Relaxed structures from a DFT study of a regular O atom near the interface of amorphous HfO2 on amorphous InGa3Zn2O8

They can include metastable forms and reference structures, such as a clean host or a free molecule. Learned potentials proposed many of the starting structures, and made any amorphous part.

A reaction's end (Ga30HHf40In10O160Zn20, charge +1), relaxed in r2SCAN:
261
Lattice="11 0 0 0 11 0 0 0 25.96" pbc="T T T"
O 6.315 8.376 0.011
Ga 0.869 4.86 0.208
O 0.57 1.296 0.333
Ga 1.822 9.334 0.58
O 4.322 10.987 0.649
O 4.512 5.743 0.771
O 0.579 8.003 0.788
O 3.471 8.456 0.932
Zn 4.781 1.888 1.003
O 10.272 5.84 0.974
In 9.689 2.446 1.06
O 7.693 9.957 1.343
Zn 7.269 0.848 1.721
O 1.819 5.514 1.716
O 7.17 5.835 1.735
Zn 7.088 7.971 1.784
In 9.771 9.845 1.825
O 0.987 10.362 1.928
Ga 1.363 1.273 2.074
O 3.125 2 2.137
O 6.285 2.625 2.145
Zn 5.684 4.559 2.117
Ga 4.493 9.768 2.085
O 0.577 3.038 2.306
Ga 0.505 6.797 2.287
O 9.037 7.777 2.351
O 9.295 0.907 2.5
In 3.457 6.751 2.522
Zn 2.549 3.814 2.6
Ga 8.877 5.699 2.556
O 9.04 3.783 2.684
O 5.243 8.058 2.868
O 5.747 0.059 2.981
O 1.696 7.923 3.129
O 4.153 4.78 3.358
O 3.284 10.22 3.398
Zn 7.606 2.868 3.646
O 10.596 5.842 3.612
Zn 4.015 1 3.689
Ga 10.914 4.019 3.753
Ga 1.478 9.713 3.752
O 1.122 0.835 4.037
O 10.297 9.662 3.957
O 8.127 6.132 4.326
In 9.123 7.97 4.531
Ga 6.764 10.733 4.453
In 10.036 0.745 4.559
O 1.761 3.985 4.608
Ga 5.613 7.945 4.678
O 7.191 8.981 4.677
O 3.186 6.659 4.812
O 7.98 1.079 4.968
O 6.601 3.687 5.022
O 10.246 2.917 5.085
Ga 3.345 4.891 5.117
O 3.743 2.05 5.214
In 1.755 2.061 5.647
Ga 7.186 5.281 5.626
O 1.548 9.313 5.588
O 5.878 6.562 5.828
O 4.349 8.756 5.84
O 5.843 0.307 5.942
Ga 2.636 7.927 5.962
Zn 5.149 2.997 6.053
O 9.698 7.931 6.523
O 10.597 0.288 6.582
Zn 0.002 9.359 6.735
Ga 7.388 1.133 6.829
Ga 10.184 3.482 6.843
O 3.992 4.477 6.8
Ga 4.703 10.231 6.848
O 10.557 5.218 7.2
O 8.014 5.015 7.271
O 0.804 2.663 7.374
O 3.303 0.215 7.52
Zn 5.657 7.521 7.471
O 6.153 2.301 7.605
O 8.918 2.337 7.644
Ga 9.137 6.545 7.637
O 2.058 7.461 7.66
O 8.184 10.802 7.909
O 5.791 9.417 8.044
Ga 9.842 0.674 8.224
Zn 0.931 5.942 8.226
Zn 4.559 1.519 8.422
O 7.54 7.417 8.357
Ga 4.121 4.776 8.701
O 0.491 9.818 8.667
Ga 7.532 9.267 8.794
Ga 2.256 10.425 8.849
In 7.485 3.547 8.859
O 4.535 6.728 8.861
Zn 1.534 2.67 9.063
O 3.524 3.002 9.086
O 10.267 6.855 9.225
Ga 2.861 7.464 9.393
O 5.847 4.634 9.543
O 2.369 5.514 9.541
O 3.443 9.241 9.63
O 1.986 0.836 9.972
O 7.188 1.758 10.026
Ga 10.781 8.672 9.989
O 10.003 1.029 10.058
In 6.356 6.617 10.144
O 9.008 9.292 10.106
O 4.888 0.714 10.222
H 6.272 1.361 10.154
O 6.478 8.9 10.44
O 8.754 4.166 10.528
O 1.383 7.827 10.599
Ga 4.899 9.899 10.633
Ga 9.564 5.844 10.668
O 1.179 3.195 10.84
Ga 8.429 0.927 11.055
In 3.445 2.085 11.082
Zn 0.589 0.391 11.176
O 8.16 6.835 11.225
Ga 1.888 4.932 11.333
O 3.539 4.089 11.703
O 0.001 5.326 11.676
Ga 7.988 8.808 11.666
O 0.091 9.591 11.835
O 5.193 6.663 11.883
In 10.494 3.028 12.146
O 7.735 10.696 12.222
Zn 7.84 3.958 12.36
O 4.676 9.538 12.388
O 8.541 2.07 12.527
Ga 4.848 5.021 12.523
Ga 1.161 8.068 12.48
O 3.115 1.115 12.846
O 2.079 6.325 12.792
O 0.24 1.173 12.934
O 6.146 3.891 13.128
Zn 5.727 8.083 13.169
O 10.63 7.462 13.434
O 7.63 8.278 13.372
O 1.118 3.664 13.526
Zn 10.353 10.373 13.465
O 9.42 4.373 13.611
Zn 3.475 10.28 13.581
Hf 0.186 5.531 13.831
O 2.199 8.668 13.983
Hf 7.446 0.811 14.088
Hf 1.886 1.949 14.189
O 4.254 5.27 14.307
Zn 8.999 7.587 14.531
Hf 3.159 6.916 14.656
O 8.871 10.676 14.759
O 5.775 1.875 14.919
O 4.924 7.912 14.922
O 0.295 10.462 15.139
Hf 5.325 3.814 15.204
O 6.171 10.473 15.217
O 8.613 2.151 15.286
O 1.607 5.733 15.297
O 3.017 10.942 15.349
O 3.227 2.87 15.48
O 7.062 4.916 15.643
O 10.019 5.894 15.572
Hf 8.909 4.146 15.747
O 0.75 1.848 15.867
Hf 10.001 0.808 16.109
O 8.029 7.858 16.162
Hf 1.567 9.408 16.165
Hf 4.752 0.594 16.275
Hf 6.195 8.728 16.359
O 2.709 7.657 16.57
O 10.976 8.06 16.778
O 10.965 4.006 16.946
Hf 0.62 6.13 17.025
Hf 1.907 2.971 17.192
O 5.298 3.972 17.203
O 4.728 9.768 17.418
O 5.483 7.187 17.594
O 9.972 10.372 17.561
O 6.057 1.158 17.715
O 8.439 4.274 17.692
Hf 9.091 8.475 17.814
O 3.531 1.765 17.862
O 9.587 1.826 17.881
Hf 6.788 5.556 17.851
O 2.116 10.11 17.885
O 2.151 4.845 17.982
O 7.344 9.579 18.02
Hf 3.67 8.07 18.407
O 1.085 1.798 18.666
O 8.201 6.798 18.711
Hf 5.292 2.778 18.875
Hf 10.098 3.628 18.854
O 10.75 5.741 18.868
O 1.693 7.55 19.038
Hf 2.716 0.472 19.344
Hf 10.178 0.45 19.265
Hf 6.575 0.003 19.362
O 6.132 4.696 19.517
O 3.854 6.401 19.637
O 10.114 8.381 19.594
O 6.992 2.079 19.861
Hf 1.802 5.642 19.907
O 4.69 0.926 20.016
O 3.493 9.425 20.006
O 8.876 4.482 20.224
O 0.845 10.724 20.183
O 8.478 10.803 20.168
O 0.753 3.928 20.314
Hf 9.453 6.447 20.441
O 9.903 2.087 20.484
O 4.172 3.421 20.455
Hf 0.905 8.732 20.556
O 6.234 9.785 21.017
O 2.388 1.581 21.15
Hf 4.742 5.311 21.193
Hf 7.645 3.292 21.323
O 0.404 6.747 21.288
O 8.094 7.667 21.35
Hf 0.6 2.338 21.53
O 2.677 5.592 21.742
Hf 4.424 9.043 21.859
Hf 8.187 9.606 21.862
Hf 4.215 2.004 22.043
O 6.627 4.892 22.039
O 5.326 7.176 22.009
O 10.328 9.466 21.973
O 2.328 8.423 22.093
O 9.122 5.648 22.442
O 6.229 2.144 22.521
O 4.227 10.951 22.53
O 4.232 3.97 22.927
O 8.687 2.826 22.994
Hf 7.258 6.657 22.958
O 0.474 3.494 23.145
Hf 1.661 6.758 23.079
O 0.465 0.942 23.227
O 7.278 8.681 23.534
O 8.728 10.752 23.528
Hf 10.725 10.165 23.79
Hf 9.641 4.399 23.924
O 3.175 1.708 24.043
O 0.355 8.197 23.967
O 4.304 8.904 24.023
Hf 7.099 2.187 24.419
O 3.124 6.354 24.415
O 0.335 5.789 24.522
O 5.811 5.95 24.499
Hf 3.927 10.841 24.563
O 6.087 0.296 24.668
Hf 1.267 2.197 24.664
O 8.529 6.458 24.722
Hf 4.146 4.479 24.811
O 1.927 10.264 24.968
O 8.069 3.862 25.182
Hf 7.519 9.966 25.166
O 5.429 2.998 25.423
Hf 4.65 7.448 25.385
Hf 10.21 7.352 25.396
O 10.689 3.505 25.544
O 2.339 3.824 25.515
O 9.629 9.398 25.544
Zn 7.205 5.446 25.834
O 8.207 1.228 25.89

A reaction's end (Ga30HHf40In10O160Zn20, charge +1), relaxed in HSE06:
261
Lattice="11 0 0 0 11 0 0 0 25.96" pbc="T T T"
O 6.298 8.401 0.006
Ga 0.873 4.856 0.177
O 0.621 1.325 0.367
Ga 1.812 9.346 0.555
O 4.511 5.753 0.73
O 4.298 10.985 0.657
O 0.552 8.034 0.818
O 10.278 5.842 0.942
O 3.454 8.463 0.906
Zn 4.758 1.892 0.978
In 9.733 2.435 1.083
O 7.713 9.957 1.321
Zn 7.284 0.845 1.714
O 1.827 5.497 1.675
O 7.183 5.855 1.707
Zn 7.082 7.962 1.776
In 9.779 9.811 1.837
O 1.024 10.356 1.937
Ga 1.39 1.282 2.115
O 6.211 2.616 2.141
Zn 5.698 4.578 2.069
Ga 4.5 9.769 2.086
O 3.14 2.015 2.167
Ga 0.51 6.763 2.268
O 9.033 7.777 2.342
O 0.578 3.009 2.385
In 3.462 6.758 2.438
O 9.34 0.862 2.469
O 8.91 3.724 2.548
Ga 8.899 5.611 2.524
Zn 2.604 3.829 2.685
O 5.213 8.069 2.853
O 5.771 0.045 2.986
O 1.718 7.846 3.146
O 4.215 4.891 3.358
O 10.592 5.782 3.549
O 3.338 10.166 3.462
Zn 7.543 2.891 3.604
Zn 4.047 1.01 3.681
Ga 1.512 9.656 3.715
Ga 0.141 4.05 3.873
O 10.277 9.637 3.986
O 1.163 0.748 4.067
O 8.182 6.043 4.292
In 10.076 0.786 4.489
In 9.03 7.951 4.481
Ga 6.736 10.639 4.472
O 1.876 4.231 4.567
Ga 5.435 7.865 4.695
O 7.08 8.873 4.684
O 3.462 6.872 4.864
O 8.021 0.937 4.95
O 10.233 2.948 5.036
O 6.622 3.555 5.107
Ga 3.439 5.029 5.134
O 3.7 1.958 5.26
Ga 7.212 5.194 5.551
O 1.599 9.299 5.568
O 5.886 6.432 5.711
O 5.872 0.218 5.989
In 1.898 1.298 5.979
Ga 2.734 8.007 6.079
Zn 5.077 2.898 6.159
O 4.541 8.688 6.311
O 9.705 7.891 6.443
O 10.78 0.321 6.543
Zn 10.982 9.321 6.625
Ga 7.456 1.101 6.759
Ga 10.411 3.371 6.804
O 4.043 4.509 6.814
Ga 4.698 10.375 7.079
O 2.996 0.032 7.35
O 1.026 2.631 7.323
O 10.493 5.113 7.314
O 7.922 5.192 7.278
Zn 5.622 7.247 7.391
O 6.314 2.3 7.576
O 9.067 2.296 7.589
Ga 9.104 6.609 7.607
O 1.997 7.407 7.653
O 8.275 10.757 7.828
Ga 9.916 0.606 8.194
Zn 0.927 5.856 8.2
O 7.374 7.647 8.233
O 0.347 9.836 8.642
O 5.711 10.353 8.611
In 7.658 3.611 8.683
Ga 4.171 4.658 8.726
Ga 7.396 9.414 8.841
Ga 2.146 10.365 8.84
O 4.499 6.681 8.864
Zn 1.758 2.638 9.022
O 3.769 2.844 9.132
Zn 5.481 1.524 9.174
O 10.161 6.924 9.206
Ga 2.793 7.386 9.379
O 5.952 4.634 9.467
O 2.353 5.445 9.542
O 3.391 9.173 9.486
O 1.987 0.768 9.972
O 9.916 0.954 10.039
Ga 10.712 8.71 10.005
O 7.137 2.126 10.139
In 6.279 6.588 10.111
O 8.903 9.353 10.187
O 8.846 4.136 10.425
O 6.402 8.786 10.47
Ga 9.596 5.8 10.621
O 1.321 7.833 10.56
Ga 4.789 9.811 10.574
O 4.883 0.645 10.789
O 1.195 3.142 10.79
Ga 8.315 1.019 10.966
In 3.38 2.056 11.148
O 8.125 6.716 11.137
Zn 0.534 0.474 11.157
Ga 1.884 4.857 11.388
Ga 7.971 8.528 11.555
H 6.181 0.353 11.707
Zn 7.416 3.523 11.729
O 3.576 4.087 11.658
O 0.001 5.307 11.659
O 0.093 9.622 11.807
O 5.285 6.592 11.921
O 7.062 0.101 12.125
In 10.456 3.091 12.144
O 4.396 9.307 12.294
O 8.602 2.041 12.488
Ga 1.144 8.068 12.456
Ga 4.854 4.983 12.557
O 2.087 6.363 12.772
O 3.066 1.123 12.93
O 0.252 1.25 12.923
O 6.148 3.802 13.088
Zn 5.696 8.121 13.135
O 10.564 7.444 13.331
O 7.632 8.448 13.289
O 1.26 3.765 13.378
Zn 10.42 10.458 13.443
Zn 3.422 10.277 13.551
O 9.634 4.256 13.75
Hf 0.198 5.557 13.84
O 2.108 8.659 14.015
Hf 7.337 0.949 14.141
Hf 1.859 2.061 14.176
O 4.26 5.282 14.315
Zn 9.006 7.697 14.493
Hf 3.152 6.95 14.647
O 8.848 10.8 14.576
O 4.927 7.939 14.904
O 5.681 1.914 14.989
Hf 5.339 3.865 15.243
O 0.239 10.467 15.17
O 6.166 10.529 15.242
O 8.513 2.195 15.336
O 1.607 5.764 15.299
O 3.013 10.892 15.366
O 3.164 2.919 15.515
O 7.05 4.959 15.646
O 10.013 5.971 15.575
Hf 8.922 4.199 15.724
O 0.686 1.904 15.819
Hf 9.95 0.839 16.067
O 8.038 7.973 16.105
Hf 1.558 9.428 16.165
Hf 4.694 0.593 16.32
Hf 6.176 8.757 16.369
O 2.709 7.682 16.561
O 10.972 8.089 16.801
O 10.944 4.045 16.937
Hf 0.603 6.156 17.027
Hf 1.869 2.985 17.192
O 5.285 3.997 17.223
O 4.708 9.771 17.422
O 9.898 10.409 17.526
O 5.486 7.199 17.579
O 6.033 1.16 17.734
O 8.428 4.302 17.687
Hf 9.076 8.499 17.809
O 3.511 1.773 17.863
O 9.591 1.857 17.851
Hf 6.781 5.557 17.87
O 2.103 10.115 17.895
O 2.125 4.853 17.977
O 7.312 9.577 18.035
Hf 3.658 8.07 18.408
O 1.07 1.774 18.645
O 8.194 6.819 18.686
Hf 10.069 3.653 18.845
Hf 5.277 2.778 18.886
O 10.742 5.756 18.872
O 1.689 7.555 19.038
Hf 10.18 0.478 19.228
Hf 6.573 0.015 19.373
Hf 2.698 0.475 19.35
O 6.131 4.686 19.532
O 3.844 6.395 19.622
O 10.102 8.395 19.584
O 6.975 2.087 19.868
Hf 1.787 5.646 19.902
O 4.674 0.942 20.021
O 3.504 9.431 19.996
O 8.864 4.501 20.223
O 0.827 10.731 20.179
O 8.484 10.815 20.156
O 0.742 3.926 20.296
O 9.904 2.099 20.448
Hf 9.444 6.464 20.435
O 4.16 3.432 20.454
Hf 0.885 8.74 20.552
O 6.236 9.808 21.021
O 2.373 1.592 21.146
Hf 4.726 5.322 21.195
Hf 7.613 3.322 21.319
O 0.393 6.758 21.28
O 8.089 7.684 21.343
Hf 0.583 2.342 21.522
O 2.665 5.606 21.73
Hf 4.421 9.059 21.85
Hf 8.189 9.622 21.856
Hf 4.205 2.014 22.038
O 6.609 4.919 22.038
O 5.314 7.195 21.989
O 10.327 9.457 21.978
O 2.32 8.433 22.071
O 9.106 5.662 22.438
O 6.217 2.17 22.523
O 4.225 10.965 22.528
O 4.219 3.982 22.912
Hf 7.251 6.68 22.949
O 8.686 2.831 22.958
O 0.467 3.491 23.135
Hf 1.659 6.776 23.069
O 0.452 0.951 23.229
O 7.262 8.705 23.517
O 8.732 10.754 23.525
Hf 10.729 10.166 23.787
Hf 9.648 4.395 23.894
O 3.172 1.71 24.036
O 0.379 8.209 23.98
O 4.287 8.922 24.005
Hf 7.098 2.211 24.414
O 3.121 6.369 24.398
O 0.33 5.795 24.501
O 5.806 5.98 24.477
Hf 3.933 10.854 24.557
O 6.084 0.308 24.681
Hf 1.268 2.196 24.665
O 8.525 6.527 24.707
Hf 4.143 4.498 24.793
O 1.92 10.286 24.957
O 8.041 3.914 25.094
Hf 7.525 9.973 25.159
O 5.419 3.016 25.408
Hf 10.218 7.357 25.391
Hf 4.649 7.469 25.357
O 10.682 3.501 25.536
O 2.336 3.831 25.473
O 9.638 9.406 25.53
Zn 7.223 5.489 25.805
O 8.204 1.276 25.893

A reaction's end (Ga30HHf40In10O160Zn20, charge +1), relaxed in HSE06:
261
Lattice="11 0 0 0 11 0 0 0 25.96" pbc="T T T"
O 6.299 8.393 0.008
Ga 0.88 4.852 0.176
O 0.629 1.326 0.372
Ga 1.815 9.35 0.557
O 4.515 5.751 0.737
O 4.303 10.986 0.661
O 0.545 8.047 0.826
O 10.285 5.843 0.94
O 3.457 8.463 0.909
Zn 4.763 1.893 0.979
In 9.739 2.438 1.086
O 7.715 9.956 1.318
Zn 7.288 0.844 1.714
O 1.832 5.5 1.674
O 7.186 5.856 1.71
Zn 7.082 7.963 1.78
In 9.783 9.808 1.834
O 1.032 10.36 1.942
Ga 1.396 1.288 2.118
O 6.21 2.622 2.144
Zn 5.696 4.584 2.076
Ga 4.503 9.773 2.092
O 3.146 2.022 2.174
Ga 0.514 6.765 2.266
O 0.586 3.017 2.387
In 3.466 6.765 2.439
O 9.03 7.778 2.351
O 9.344 0.862 2.467
O 8.915 3.73 2.549
Ga 8.9 5.619 2.532
Zn 2.612 3.838 2.694
O 5.216 8.076 2.864
O 5.775 0.051 2.994
O 1.721 7.847 3.15
O 4.214 4.91 3.375
O 10.594 5.787 3.549
O 3.341 10.171 3.469
Zn 7.546 2.896 3.602
Zn 4.051 1.017 3.683
Ga 1.514 9.658 3.716
Ga 0.143 4.056 3.873
O 10.277 9.644 3.987
O 1.161 0.757 4.067
O 8.185 6.051 4.303
In 10.073 0.792 4.486
In 9.028 7.962 4.489
Ga 6.733 10.65 4.486
O 1.878 4.245 4.574
Ga 5.433 7.876 4.71
O 7.077 8.886 4.698
O 8.014 0.963 4.942
O 3.467 6.9 4.886
O 10.233 2.954 5.032
O 6.618 3.576 5.095
Ga 3.43 5.056 5.15
O 3.703 1.956 5.27
Ga 7.213 5.207 5.563
O 1.599 9.321 5.573
O 5.881 6.441 5.724
O 5.878 0.233 6.01
In 1.892 1.301 5.973
Zn 5.071 2.933 6.141
Ga 2.74 8.04 6.097
O 4.548 8.712 6.344
O 9.708 7.905 6.449
O 10.77 0.334 6.549
Zn 10.979 9.336 6.632
Ga 7.456 1.149 6.749
Ga 10.406 3.397 6.796
O 4.033 4.525 6.835
Ga 4.695 10.405 7.101
O 1.022 2.646 7.307
O 10.488 5.14 7.289
O 7.909 5.208 7.297
O 2.984 0.048 7.363
Zn 5.62 7.242 7.412
O 9.061 2.328 7.59
O 6.32 2.357 7.559
Ga 9.088 6.63 7.615
O 1.998 7.446 7.669
O 8.253 10.795 7.815
Ga 9.899 0.632 8.194
Zn 0.893 5.909 8.205
O 7.372 7.687 8.209
In 7.656 3.624 8.713
Ga 4.178 4.683 8.75
O 0.341 9.839 8.654
O 5.672 10.46 8.668
Ga 7.408 9.444 8.841
Ga 2.128 10.367 8.843
O 4.51 6.698 8.9
Zn 1.748 2.646 8.996
Zn 5.456 1.586 9.137
O 3.78 2.84 9.161
O 10.156 6.922 9.21
Ga 2.799 7.398 9.389
O 5.954 4.656 9.5
O 2.339 5.457 9.517
O 3.385 9.197 9.514
O 1.995 0.771 9.986
O 9.929 1.015 10.027
Ga 10.675 8.7 10.003
O 8.896 9.402 10.142
O 7.112 2.071 10.153
In 6.337 6.617 10.156
O 6.388 8.807 10.432
O 8.778 4.199 10.457
O 1.315 7.83 10.563
Ga 4.807 9.782 10.57
Ga 9.534 5.87 10.686
O 1.2 3.16 10.773
O 4.851 0.696 10.858
Ga 8.322 0.951 10.973
Zn 0.506 0.441 11.139
In 3.239 2.151 11.18
O 8.145 6.904 11.16
Ga 1.848 4.917 11.349
H 5.596 0.766 11.473
O 3.539 4.152 11.632
Zn 7.379 3.503 11.732
O 10.969 5.295 11.656
Ga 7.892 8.85 11.651
O 0.059 9.599 11.806
O 5.228 6.622 11.904
In 10.428 3.077 12.143
O 7.421 10.803 12.123
O 4.47 9.37 12.311
O 8.54 2.046 12.482
Ga 1.125 8.052 12.462
Ga 4.82 5.014 12.552
O 2.067 6.344 12.768
O 3.054 1.114 12.913
O 0.222 1.235 12.899
O 6.086 3.804 13.051
Zn 5.683 8.081 13.16
O 7.592 8.347 13.349
O 1.24 3.716 13.392
O 10.581 7.421 13.371
Zn 10.417 10.427 13.453
Zn 3.421 10.259 13.563
O 9.618 4.243 13.738
Hf 0.199 5.524 13.847
O 2.124 8.645 13.997
Hf 7.408 0.82 14.084
Hf 1.841 2.017 14.193
O 4.256 5.265 14.324
Zn 8.975 7.611 14.494
Hf 3.145 6.926 14.656
O 8.884 10.698 14.656
O 5.733 1.86 14.916
O 4.906 7.916 14.919
O 0.304 10.496 15.147
Hf 5.345 3.807 15.201
O 6.178 10.474 15.221
O 8.553 2.127 15.303
O 1.611 5.729 15.303
O 3.036 10.874 15.369
O 3.187 2.874 15.496
O 7.062 4.897 15.61
O 10.014 5.918 15.58
Hf 8.921 4.137 15.713
O 0.695 1.897 15.845
Hf 9.972 0.81 16.088
O 8.03 7.883 16.138
Hf 1.558 9.406 16.173
Hf 4.737 0.573 16.285
Hf 6.187 8.722 16.365
O 2.707 7.664 16.561
O 10.974 8.063 16.785
O 10.96 4.018 16.953
Hf 0.599 6.123 17.026
Hf 1.893 2.967 17.199
O 5.305 3.959 17.19
O 4.734 9.756 17.422
O 9.947 10.373 17.536
O 5.486 7.175 17.579
O 6.051 1.147 17.715
O 8.437 4.277 17.677
Hf 6.791 5.536 17.845
Hf 9.083 8.469 17.806
O 3.527 1.756 17.858
O 9.592 1.828 17.863
O 2.124 10.085 17.896
O 2.137 4.84 17.978
O 7.337 9.566 18.015
Hf 3.665 8.062 18.405
O 1.087 1.757 18.645
O 8.197 6.793 18.697
Hf 10.078 3.631 18.845
Hf 5.288 2.764 18.869
O 10.748 5.74 18.875
O 1.694 7.545 19.043
Hf 10.187 0.451 19.24
Hf 2.716 0.458 19.343
Hf 6.579 10.999 19.357
O 6.131 4.678 19.505
O 3.847 6.386 19.62
O 10.104 8.374 19.586
O 6.984 2.072 19.86
Hf 1.793 5.635 19.901
O 4.689 0.925 20.01
O 3.522 9.418 19.995
O 8.872 4.48 20.223
O 0.842 10.712 20.177
O 8.486 10.798 20.152
O 0.753 3.911 20.294
O 4.177 3.416 20.447
Hf 9.444 6.446 20.435
O 9.92 2.078 20.454
Hf 0.886 8.723 20.553
O 6.242 9.792 21.008
O 2.389 1.573 21.141
Hf 4.734 5.309 21.181
Hf 7.62 3.302 21.316
O 0.397 6.742 21.285
O 8.096 7.671 21.348
Hf 0.601 2.327 21.519
O 2.673 5.593 21.729
Hf 4.431 9.048 21.848
Hf 8.186 9.609 21.853
Hf 4.218 2.002 22.032
O 6.616 4.908 22.023
O 5.317 7.181 21.989
O 10.328 9.449 21.974
O 2.327 8.422 22.067
O 9.107 5.649 22.442
O 6.227 2.156 22.522
O 4.241 10.955 22.528
O 4.228 3.969 22.906
Hf 7.25 6.668 22.948
O 8.695 2.815 22.957
O 0.479 3.478 23.133
Hf 1.667 6.766 23.065
O 0.459 0.941 23.23
O 7.247 8.699 23.509
O 8.731 10.742 23.522
Hf 10.729 10.159 23.782
Hf 9.661 4.378 23.885
O 3.181 1.702 24.032
O 0.391 8.205 23.981
O 4.287 8.913 24.008
Hf 7.106 2.207 24.415
O 3.126 6.358 24.399
O 0.335 5.788 24.497
O 5.809 5.97 24.479
Hf 3.942 10.848 24.557
O 6.092 0.303 24.687
Hf 1.278 2.185 24.665
O 8.523 6.547 24.709
Hf 4.151 4.489 24.784
O 1.927 10.289 24.962
O 8.046 3.92 25.08
Hf 7.526 9.959 25.154
O 5.426 3.011 25.406
Hf 10.225 7.35 25.387
Hf 4.651 7.461 25.359
O 10.689 3.497 25.536
O 2.343 3.824 25.472
O 9.639 9.402 25.526
Zn 7.234 5.491 25.807
O 8.211 1.286 25.898
